Relaxed surfaces of Nd6IrTe5 (C2/m)

Miller indices refer to the conventional cell with roughly a = 7.8 Å, b = 13.4 Å, c = 7.8 Å, beta = 109.5°. A slab's termination, or an adsorbate's site, needn't be the most stable one. Unless it was free, the lattice is the bulk crystal's, which may come from another functional.

A (10-1) slab (3 Ir, 18 Nd and 15 Te atoms), relaxed in RPBE:
36
Lattice="9.0813 0 0 0 13.6288 0 0 0 22.5836" pbc="T T F"
Te 2.313 2.244 7.882
Te 6.843 6.814 7.885
Te 2.313 11.385 7.882
Te 6.825 2.385 7.978
Te 6.825 11.244 7.978
Nd 0.298 4.78 8.198
Nd 4.3 4.795 8.205
Nd 0.298 8.849 8.198
Nd 4.3 8.834 8.205
Nd 4.645 0 8.281
Ir 2.307 6.814 8.351
Nd 9.05 0 8.608
Nd 2.329 6.814 11.177
Ir 0 0 11.292
Te 4.541 0 11.292
Nd 2.091 2.071 11.293
Nd 6.99 2.071 11.29
Te 4.541 4.383 11.292
Te 0 4.558 11.292
Te 0 9.071 11.292
Te 4.541 9.246 11.292
Nd 2.091 11.558 11.293
Nd 6.99 11.558 11.29
Nd 6.752 6.814 11.407
Nd 0.031 0 13.975
Ir 6.774 6.814 14.233
Nd 4.436 0 14.303
Nd 4.781 4.795 14.379
Nd 8.783 4.78 14.386
Nd 4.781 8.834 14.379
Nd 8.783 8.849 14.386
Te 2.256 2.385 14.605
Te 2.256 11.244 14.605
Te 6.768 2.244 14.701
Te 2.238 6.814 14.699
Te 6.768 11.385 14.701

A (10-1) slab with H added as an adsorbate (1 H, 3 Ir, 18 Nd and 15 Te atoms), relaxed in RPBE with the first 23 atoms held:
37
Lattice="9.0813 0 0 0 13.6288 0 0 0 22.5836" pbc="T T F"
Te 2.313 2.244 6.632
Te 6.843 6.814 6.635
Te 2.313 11.385 6.632
Te 6.825 2.385 6.728
Te 6.825 11.244 6.728
Nd 0.298 4.78 6.948
Nd 0.298 8.849 6.948
Nd 4.645 0 7.031
Nd 4.3 4.795 6.955
Nd 4.3 8.834 6.955
Ir 2.307 6.814 7.101
Nd 9.05 0 7.358
Nd 2.329 6.814 9.927
Ir 0 0 10.042
Te 4.541 0 10.042
Nd 2.091 2.071 10.043
Nd 6.99 2.071 10.04
Te 4.541 4.383 10.042
Te 0 4.558 10.042
Te 0 9.071 10.042
Te 4.541 9.246 10.042
Nd 2.091 11.558 10.043
Nd 6.99 11.558 10.04
Nd 6.754 6.82 10.202
Nd 0.028 13.619 12.721
Nd 4.433 13.609 13.045
Nd 4.749 4.743 13.139
Nd 8.818 4.713 13.145
Ir 6.772 6.806 13.06
Nd 4.789 8.823 13.13
Nd 8.755 8.825 13.133
Te 2.246 11.238 13.348
Te 6.762 2.198 13.433
Te 2.254 2.371 13.367
Te 2.235 6.795 13.446
Te 6.767 11.382 13.449
H 6.794 5.562 14.284

A (10-1) slab with OH added as an adsorbate (1 H, 3 Ir, 18 Nd, 1 O and 15 Te atoms), relaxed in RPBE with the first 23 atoms held:
38
Lattice="9.0813 0 0 0 13.6288 0 0 0 22.5836" pbc="T T F"
Te 2.313 2.244 6.632
Te 6.843 6.814 6.635
Te 2.313 11.385 6.632
Te 6.825 2.385 6.728
Te 6.825 11.244 6.728
Nd 0.298 4.78 6.948
Nd 0.298 8.849 6.948
Nd 4.645 0 7.031
Nd 4.3 4.795 6.955
Nd 4.3 8.834 6.955
Ir 2.307 6.814 7.101
Nd 9.05 0 7.358
Nd 2.329 6.814 9.927
Ir 0 0 10.042
Te 4.541 0 10.042
Nd 2.091 2.071 10.043
Nd 6.99 2.071 10.04
Te 4.541 4.383 10.042
Te 0 4.558 10.042
Te 0 9.071 10.042
Te 4.541 9.246 10.042
Nd 2.091 11.558 10.043
Nd 6.99 11.558 10.04
Nd 6.755 6.815 10.139
Nd 0.046 0 12.73
Ir 6.79 6.815 12.977
Nd 4.799 4.81 13.129
Nd 8.803 4.811 13.139
Nd 4.799 8.819 13.128
Nd 8.803 8.818 13.139
Te 2.223 2.433 13.302
Te 2.224 11.197 13.305
Te 6.807 2.272 13.385
Te 6.806 11.357 13.388
Te 2.263 6.815 13.46
Nd 4.416 0 13.627
O 4.407 0.013 15.725
H 4.421 0.007 16.688

A (10-1) slab with OH added as an adsorbate (1 H, 3 Ir, 18 Nd, 1 O and 15 Te atoms), relaxed in RPBE with the first 23 atoms held:
38
Lattice="9.0813 0 0 0 13.6288 0 0 0 22.5836" pbc="T T F"
Te 2.313 2.244 6.632
Te 6.843 6.814 6.635
Te 2.313 11.385 6.632
Te 6.825 2.385 6.728
Te 6.825 11.244 6.728
Nd 0.298 4.78 6.948
Nd 0.298 8.849 6.948
Nd 4.645 0 7.031
Nd 4.3 4.795 6.955
Nd 4.3 8.834 6.955
Ir 2.307 6.814 7.101
Nd 9.05 0 7.358
Nd 2.329 6.814 9.927
Ir 0 0 10.042
Te 4.541 0 10.042
Nd 2.091 2.071 10.043
Nd 6.99 2.071 10.04
Te 4.541 4.383 10.042
Te 0 4.558 10.042
Te 0 9.071 10.042
Te 4.541 9.246 10.042
Nd 2.091 11.558 10.043
Nd 6.99 11.558 10.04
Nd 6.754 6.814 10.191
Nd 0.042 13.606 12.714
Ir 6.767 6.969 12.952
Nd 4.388 13.584 13.039
Nd 4.724 8.895 13.108
Nd 8.826 8.913 13.107
Te 6.753 2.094 13.298
Nd 4.889 4.791 13.299
Nd 8.678 4.771 13.301
Te 2.247 2.376 13.367
Te 2.234 11.224 13.38
Te 6.761 11.393 13.445
Te 2.234 6.779 13.486
O 6.789 4.956 14.845
H 6.783 5.802 15.332

A (131) slab (4 Ir, 24 Nd and 20 Te atoms, net moment 4.3 μB), relaxed in r2SCAN+rVV10:
48
Lattice="9.9736 0 0 3.9377 12.0174 0 0 0 25.6463" pbc="T T F"
Te 9.968 0.073 7.823
Te 2.046 6.035 7.901
Te 5.955 8.067 7.861
Te 9.893 10.086 7.918
Nd 7.036 1.368 8.203
Te 3.87 2.071 8.153
Nd 10.611 3.182 8.218
Nd 5.27 4.943 8.196
Nd 8.857 6.747 8.186
Ir 7.945 4.064 8.265
Nd 6.918 11.064 8.331
Nd 12.904 9.085 8.533
Nd 7.963 4.078 11.025
Nd 11.98 6.337 11.179
Nd 5.646 8.194 11.178
Ir 12.9 9.068 11.239
Nd 10.194 9.986 11.169
Nd 3.915 11.813 11.165
Te 6.995 1.066 11.278
Te 10.954 3.059 11.285
Te 4.945 5.08 11.28
Te 8.817 7.117 11.288
Te 7.067 11.037 11.332
Nd 3.974 2.061 11.597
Nd 12.915 9.059 14.049
Te 9.823 0.083 14.314
Ir 3.989 2.052 14.408
Te 8.073 4.003 14.358
Te 11.945 6.04 14.366
Te 5.936 8.061 14.361
Te 9.895 10.054 14.369
Nd 6.695 1.134 14.478
Nd 1.27 2.926 14.468
Nd 4.91 4.783 14.467
Nd 6.939 11.325 14.482
Nd 8.926 7.042 14.622
Nd 3.986 2.035 17.114
Nd 9.972 0.056 17.316
Ir 8.945 7.056 17.382
Nd 6.279 7.938 17.429
Nd 9.853 9.752 17.444
Nd 8.033 4.373 17.46
Nd 11.62 6.177 17.451
Te 3.046 9.049 17.493
Te 6.997 1.034 17.728
Te 4.87 5.085 17.745
Te 10.935 3.053 17.786
Te 6.922 11.047 17.823

A (10-1) slab (4 Ir, 24 Nd and 20 Te atoms, net moment 4.1 μB), relaxed in r2SCAN+rVV10:
48
Lattice="8.9501 0 0 0 13.3826 0 0 0 25.586" pbc="T T F"
Te 2.278 2.2 7.831
Te 2.278 11.183 7.831
Te 6.711 2.354 7.888
Te 6.711 11.028 7.888
Te 6.734 6.691 8.086
Nd 4.576 0 8.247
Nd 0.267 4.69 8.176
Nd 4.256 4.689 8.202
Nd 0.267 8.693 8.176
Nd 4.256 8.693 8.202
Ir 2.269 6.691 8.262
Nd 8.909 0 8.482
Nd 2.295 6.691 11.034
Nd 2.022 2.011 11.142
Nd 6.919 2.032 11.137
Nd 2.022 11.372 11.142
Nd 6.919 11.35 11.137
Ir 8.943 0 11.206
Te 4.47 0 11.29
Te 4.472 4.296 11.261
Te 8.948 4.488 11.253
Te 8.948 8.894 11.253
Te 4.472 9.087 11.261
Nd 6.653 6.691 11.562
Nd 0.033 0 14.024
Te 6.689 2.203 14.333
Te 2.214 2.395 14.325
Te 2.216 6.691 14.296
Te 2.214 10.987 14.325
Te 6.689 11.179 14.333
Nd 4.664 4.681 14.444
Nd 8.718 4.659 14.449
Ir 6.694 6.691 14.38
Nd 4.664 8.702 14.444
Nd 8.718 8.723 14.449
Nd 4.391 0 14.552
Nd 6.727 6.691 17.104
Ir 4.417 0 17.324
Nd 2.11 6.691 17.339
Nd 2.43 2.002 17.384
Nd 6.42 2.001 17.41
Nd 2.43 11.381 17.384
Nd 6.42 11.381 17.41
Te 8.902 0 17.5
Te 8.925 4.337 17.698
Te 8.925 9.046 17.698
Te 4.408 4.491 17.755
Te 4.408 8.891 17.755

A (010) slab (2 Ir, 12 Nd and 10 Te atoms, net moment 1.7 μB), relaxed in r2SCAN+rVV10:
24
Lattice="7.7159 0 0 2.5862 7.3342 0 0 0 26.991" pbc="T T F"
Te 3.858 0 7.765
Te 1.293 3.667 7.81
Nd 6.582 1.632 8.28
Nd 3.72 5.702 8.28
Nd 2.382 1.655 10.066
Te 5.151 3.667 10.147
Nd 7.921 5.679 10.066
Ir 0 0 10.156
Nd 6.558 1.625 12.179
Nd 3.744 5.709 12.179
Te 1.293 3.667 12.322
Te 3.858 0 12.514
Te 5.151 3.667 14.476
Te 0 0 14.669
Nd 2.451 2.042 14.812
Nd 7.851 5.292 14.812
Te 3.858 0 16.844
Ir 1.293 3.667 16.835
Nd 6.627 2.012 16.924
Nd 3.675 5.322 16.924
Nd 2.427 2.035 18.711
Nd 7.875 5.299 18.711
Te 0 0 19.181
Te 5.151 3.667 19.226

A (110) slab (4 Ir, 24 Nd and 20 Te atoms, net moment 3.6 μB), relaxed in r2SCAN+rVV10:
48
Lattice="7.7391 0 0 -2.5785 15.2149 0 0 0 28.3833" pbc="T T F"
Te 1.012 2.904 7.789
Te 2.543 6.97 8.7
Te 1.258 14.45 8.722
Nd 6.52 1.009 8.758
Nd 5.222 8.553 8.767
Nd -0.011 5.311 9.6
Nd -1.343 12.984 9.706
Te 3.768 11.065 9.806
Te 5.054 3.45 9.906
Nd 2.294 1.58 10.29
Nd 1.069 9.136 10.469
Ir -1.28 7.602 10.96
Ir 5.156 15.171 10.99
Nd 4.125 6.039 11.382
Nd 2.795 13.619 11.421
Te 1.428 4.117 12.132
Te 0.15 11.735 12.173
Nd 5.286 9.814 12.403
Nd 6.574 2.199 12.453
Te 3.849 0.67 13.069
Te 2.583 8.272 13.115
Nd -0.141 6.626 13.341
Nd -1.435 14.244 13.384
Te 5.133 4.795 14.191
Te 3.86 12.381 14.192
Nd 2.689 2.932 14.999
Nd 1.394 10.55 15.042
Te -0.017 1.291 15.314
Te -1.33 8.903 15.269
Nd 2.419 14.977 15.93
Nd 3.707 7.362 15.98
Te 1.103 5.441 16.21
Te -0.175 13.059 16.252
Nd 6.197 3.557 16.963
Nd 4.867 11.137 17.002
Ir 3.837 2.005 17.393
Ir 2.533 9.574 17.423
Nd 0.185 8.039 17.915
Nd 1.537 0.381 18.093
Te 3.939 13.726 18.478
Te 5.225 6.11 18.577
Nd 2.597 4.192 18.677
Nd 1.265 11.865 18.783
Nd 5.05 0.952 19.626
Nd 3.77 8.623 19.617
Te -0.005 2.726 19.661
Te -1.29 10.206 19.684
Te 0.242 14.272 20.594

A (11-1) slab (2 Ir, 12 Nd and 10 Te atoms, net moment 1.3 μB), relaxed in r2SCAN+rVV10:
24
Lattice="7.7391 0 0 2.6181 8.5586 0 0 0 26.4277" pbc="T T F"
Nd 7.781 4.548 7.985
Te 2.595 6.219 8.297
Te 1.514 1.879 8.429
Nd 4.033 3.651 9.559
Nd 5.191 7.5 9.566
Ir 6.444 5.014 10.32
Te 5.035 0.765 10.425
Nd 7.604 2.504 11.117
Nd 8.755 6.456 11.133
Te 3.728 8.148 12.234
Te 2.547 3.862 12.305
Nd 5.298 5.388 12.932
Nd 3.694 1.11 13.496
Te 6.445 2.636 14.123
Te 7.882 6.909 14.193
Nd 0.237 0.043 15.295
Nd 1.388 3.995 15.311
Te 3.957 5.734 16.003
Ir 2.548 1.485 16.108
Nd 4.959 2.847 16.868
Nd 6.419 7.557 16.862
Te 7.478 4.619 17.999
Te 6.397 0.279 18.131
Nd 1.211 1.95 18.443

A (31-2) slab (5 Ir, 30 Nd and 25 Te atoms, net moment 2.7 μB), relaxed in r2SCAN+rVV10 with the first 21 atoms held:
60
Lattice="9.9736 0 0 2.9783 15.8218 0 0 0 27.2053" pbc="T T F"
Nd 9.969 2.83 11.528
Nd 9.911 9.435 11.668
Te 9.859 6.191 11.788
Te 9.94 12.591 12.164
Nd 10.26 15.769 12.246
Te 6.974 3.096 12.559
Nd 6.666 6.245 12.872
Te 6.985 9.423 12.954
Te 4.088 0.001 13.331
Nd 7.015 12.579 13.45
Nd 3.978 3.362 13.59
Ir 3.974 6.192 13.759
Nd 3.969 9.022 13.928
Nd 3.91 15.627 14.068
Te 3.859 12.384 14.188
Te 0.962 2.962 14.564
Nd 1.281 6.14 14.646
Te 10.947 9.289 14.959
Nd 10.639 12.437 15.272
Te 10.959 15.615 15.354
Te 8.061 6.193 15.73
Te 2.003 6.728 7.871
Te 11.875 12.913 8.01
Nd 11.33 9.731 8.183
Te 8.861 3.363 8.484
Nd 8.943 0.187 8.829
Nd 9.077 6.642 8.832
Ir 8.908 9.636 9.108
Nd 8.977 12.582 9.218
Te 5.816 0.092 9.288
Te 5.967 6.407 9.623
Nd 6.009 3.261 9.694
Nd 6.353 9.55 9.917
Te 6.011 12.715 10.186
Te 2.97 3.224 10.444
Nd 2.756 0.061 10.554
Te 3.074 9.663 10.858
Nd 3.07 6.382 10.988
Nd 3.001 12.997 11.107
Ir 2.996 15.817 11.361
Nd 7.954 2.967 15.694
Nd 7.927 9.526 16.068
Ir 7.928 12.38 16.167
Nd 4.861 6.027 16.382
Nd 7.92 15.206 16.406
Te 4.849 2.763 16.689
Nd 5.191 12.322 16.968
Te 4.96 9.137 17.126
Te 4.909 15.486 17.333
Nd 1.583 2.823 17.581
Nd 1.909 9.145 17.825
Te 2.068 5.974 17.926
Te 12.102 12.305 18.238
Ir 8.968 2.777 18.345
Nd 11.909 15.711 18.295
Nd 9.02 5.641 18.604
Nd 8.984 12.179 18.691
Te 9.041 8.945 19.087
Nd 6.584 2.57 19.31
Te 9.002 15.285 19.512

A (110) slab (2 Ir, 12 Nd and 10 Te atoms, net moment 1.9 μB), relaxed in r2SCAN+rVV10 with the first 10 atoms held:
24
Lattice="7.7159 0 0 1.2931 7.6303 0 0 0 27.5665" pbc="T T F"
Te 3.858 2.096 11.308
Nd 6.638 6.853 11.578
Te 7.716 3.937 12.317
Nd 1.159 0.969 12.558
Te 3.858 5.868 13.375
Nd 5.264 3.136 14.192
Te 6.423 0.169 14.433
Nd 1.078 4.883 15.172
Te 2.565 2.01 15.442
Nd 5.264 6.649 16.117
Te 1.303 3.629 7.869
Nd 7.878 6.557 7.963
Nd 2.391 0.837 8.855
Te 5.148 5.54 8.972
Nd 6.602 2.567 9.667
Ir 0.032 0.003 10.151
Nd 2.456 5.059 10.583
Ir 6.412 4.096 16.581
Nd 7.598 1.556 17.25
Te 2.584 6.161 17.679
Nd 3.955 3.211 17.982
Te 5.086 0.383 18.798
Nd 7.64 5.103 18.831
Te 1.416 2.573 19.759

A (20-3) slab (5 Ir, 30 Nd and 25 Te atoms, net moment 3.8 μB), relaxed in r2SCAN+rVV10 with the first 21 atoms held:
60
Lattice="13.3826 0 0 6.6913 11.6511 0 0 0 27.6626" pbc="T T F"
Nd 13.383 9.361 11.746
Nd 8.694 9.723 11.957
Nd 18.071 9.723 11.957
Te 6.691 7.344 12.617
Te 10.993 7.344 12.617
Te 15.772 7.344 12.617
Nd 4.688 4.965 13.277
Nd 8.694 4.965 13.277
Nd 13.383 5.327 13.488
Te 2.202 3.037 13.831
Ir 6.691 3.037 13.831
Te 11.181 3.037 13.831
Nd 13.383 0.747 14.175
Nd 4.688 1.109 14.386
Nd 8.694 1.109 14.386
Te 9.081 10.381 15.046
Te 13.383 10.381 15.046
Te 17.684 10.381 15.046
Nd 11.38 8.002 15.705
Nd 15.385 8.002 15.705
Nd 6.691 8.363 15.916
Te 2.427 0.97 7.72
Nd 15.274 10.246 8.528
Nd 11.244 10.456 8.509
Te 8.884 8.462 8.844
Te 17.908 8.525 8.776
Nd 6.811 10.855 8.827
Ir 13.347 8.539 9.099
Nd 15.443 6.647 9.624
Nd 11.375 6.669 9.628
Nd 6.698 6.398 9.752
Te 9.05 4.279 10.044
Te 4.367 4.314 10.07
Te 13.397 4.34 10.219
Nd 2.053 1.943 10.701
Nd 11.394 1.994 10.898
Nd 6.695 2.382 11.147
Te 8.883 0.012 11.311
Te 4.517 0.003 11.383
Ir 13.389 0.026 11.433
Te 8.894 6.066 16.245
Ir 13.392 6.051 16.232
Te 4.466 6.098 16.305
Nd 6.66 3.77 16.672
Nd 15.389 4.059 16.74
Nd 11.358 4.12 16.955
Te 13.391 1.716 17.445
Te 4.303 1.746 17.575
Te 9.003 1.744 17.578
Nd 13.349 11.313 17.932
Nd 17.976 11.136 18.013
Nd 8.694 10.997 18.051
Ir 6.745 9.189 18.541
Nd 13.271 6.9 18.84
Te 11.164 9.211 18.826
Te 15.591 9.182 18.881
Nd 4.929 7.413 19.136
Nd 8.761 6.99 19.206
Te 6.574 4.911 19.785
Te 11.109 5.03 19.94

A (12-1) slab (5 Ir, 30 Nd and 25 Te atoms, net moment 4 μB), relaxed in r2SCAN+rVV10:
60
Lattice="8.9501 0 0 -0.1054 18.4121 0 0 0 28.8841" pbc="T T F"
Nd 4.343 2.239 8.036
Nd 2.427 5.787 8.7
Nd 6.362 5.757 8.685
Te 6.704 0.518 8.941
Te 2.224 0.317 9.137
Te 8.882 4.384 9.837
Ir 4.392 4.301 9.888
Nd 6.528 13.63 10.327
Te 6.622 8.158 10.537
Te 2.162 8.158 10.579
Nd 4.561 17.278 10.781
Nd 8.583 17.309 10.782
Nd 2.363 2.791 11.214
Nd 6.452 2.845 11.225
Te 8.878 11.926 11.268
Te 4.384 11.771 11.441
Nd 4.414 6.318 11.95
Ir 6.573 15.717 12.098
Te 2.095 15.861 12.187
Nd 8.844 6.745 12.335
Te 8.877 1.223 12.844
Te 4.433 1.1 12.967
Nd 1.922 10.171 12.991
Nd 6.819 10.15 12.975
Nd 4.514 14.217 13.433
Nd 8.626 14.264 13.425
Te 2.133 4.876 13.686
Te 6.652 4.788 13.778
Nd 6.605 17.666 14.214
Te 4.37 8.685 14.442
Ir 8.845 8.685 14.442
Nd 2.029 18.117 14.671
Te 2.087 12.583 15.106
Te 6.606 12.495 15.198
Nd 0.113 3.106 15.459
Nd 4.225 3.154 15.451
Nd 1.921 7.22 15.909
Nd 6.817 7.199 15.893
Te 4.306 16.27 15.917
Te 8.812 16.147 16.041
Nd 8.846 10.625 16.549
Te 6.644 1.509 16.697
Ir 2.167 1.653 16.786
Nd 4.326 11.052 16.934
Te 4.355 5.599 17.443
Te 8.812 5.444 17.617
Nd 2.287 14.525 17.659
Nd 6.376 14.579 17.67
Nd 0.157 0.062 18.103
Nd 4.178 0.092 18.103
Te 2.117 9.212 18.347
Te 6.578 9.212 18.305
Nd 2.211 3.74 18.557
Te 8.807 12.986 19.048
Ir 4.347 13.07 18.997
Te 6.515 17.053 19.747
Te 2.036 16.853 19.943
Nd 2.377 11.613 20.199
Nd 6.312 11.583 20.184
Nd 4.396 15.131 20.849

A (15-1) slab (5 Ir, 30 Nd and 25 Te atoms, net moment 2.2 μB), relaxed in r2SCAN+rVV10:
60
Lattice="8.9501 0 0 -2.3693 17.165 0 0 0 29.0762" pbc="T T F"
Nd 1.94 0.979 7.943
Nd 6.967 0.985 7.948
Te 2.184 3.973 8.672
Te 6.697 3.954 8.709
Nd 6.528 14.61 8.743
Te 4.456 0.13 9.53
Ir 8.928 0.089 9.618
Te -0.091 13.404 10.295
Nd 2.422 6.593 10.431
Nd 6.42 6.57 10.433
Te 4.377 13.331 10.495
Nd 0.003 2.75 10.724
Nd 4.407 3.221 10.878
Te 2.147 9.586 11.211
Te 6.649 9.581 11.167
Nd -0.353 16.388 11.426
Nd 4.529 16.356 11.431
Te -0.047 5.837 12.138
Ir 4.42 5.826 12.145
Nd 1.954 12.424 12.524
Nd 6.765 12.399 12.522
Te 6.664 2.082 12.843
Te 2.221 2.004 13.008
Nd 4.426 8.535 13.19
Nd -0.104 9.167 13.454
Te 2.081 15.446 13.558
Te 6.593 15.392 13.707
Nd 2.421 5.021 13.983
Nd 6.437 5.065 13.993
Ir -0.105 11.645 14.538
Te 4.37 11.645 14.538
Nd 4.672 1.06 15.083
Nd 8.687 1.105 15.094
Te 2.146 7.898 15.369
Te 6.658 7.845 15.519
Nd -0.106 14.123 15.623
Nd 4.313 14.755 15.886
Te -0.062 4.122 16.068
Te 4.445 4.043 16.234
Nd 1.974 10.892 16.554
Nd 6.785 10.866 16.552
Te 2.206 0.289 16.939
Ir 6.688 0.299 16.931
Nd 0.142 6.902 17.65
Nd 4.21 6.935 17.646
Te 2.091 13.71 17.91
Te 6.593 13.704 17.865
Nd 6.701 2.905 18.198
Nd 2.156 3.376 18.352
Te 4.363 9.96 18.581
Nd 2.32 16.721 18.643
Nd 6.318 16.698 18.645
Te -0.12 9.886 18.782
Ir 2.181 6.037 19.458
Te 6.653 5.996 19.547
Nd 2.212 8.681 20.333
Te -0.026 2.153 20.404
Te 4.411 2.171 20.368
Nd 0.218 5.146 21.133
Nd 4.141 5.141 21.128

A (22-1) slab (4 Ir, 24 Nd and 20 Te atoms, net moment 3.3 μB), relaxed in r2SCAN+rVV10 with the first 21 atoms held:
48
Lattice="7.7391 0 0 1.3289 14.7321 0 0 0 29.9646" pbc="T T F"
Nd 2.669 0.323 12.241
Te 1.303 13.338 12.229
Te 5.253 2.192 12.847
Nd 7.967 4.183 13.064
Ir 2.542 5.8 13.322
Nd 4.857 7.417 13.58
Te 7.571 9.409 13.796
Nd 2.416 11.278 14.402
Te 5.111 12.995 14.415
Nd 7.843 14.574 14.913
Te 1.233 1.856 14.982
Nd 3.692 3.871 15.052
Te 6.424 5.45 15.55
Nd 1.38 7.168 15.562
Te 3.964 9.036 16.169
Nd 6.678 11.028 16.385
Ir 1.253 12.645 16.643
Nd 3.568 14.262 16.901
Te 4.953 1.521 17.117
Nd 7.537 3.39 17.724
Te 2.493 5.107 17.736
Te 1.372 13.966 7.651
Nd 6.561 12.298 7.997
Te 4.908 2.955 8.445
Nd 2.693 0.807 8.474
Te 7.962 10.019 9.461
Nd 2.759 12.042 9.814
Ir 5.203 13.621 10.014
Nd 6.185 0.679 10.129
Te 1.167 2.555 10.53
Nd 3.823 4.368 11.093
Te 6.402 6.151 11.088
Nd 1.302 7.754 11.628
Nd 6.324 11.699 11.688
Te 3.78 9.766 11.752
Te 7.767 8.677 18.225
Nd 5.218 6.765 18.267
Nd 2.511 10.685 18.342
Nd 7.768 14.013 18.742
Te 5.161 12.32 18.926
Te 1.303 1.124 19.514
Nd 3.987 3.156 19.714
Ir 6.33 4.796 19.96
Nd 1.005 6.374 20.158
Te 3.552 8.41 20.517
Nd 7.557 2.96 21.511
Nd 4.977 6.129 21.96
Te 2.471 4.388 22.312
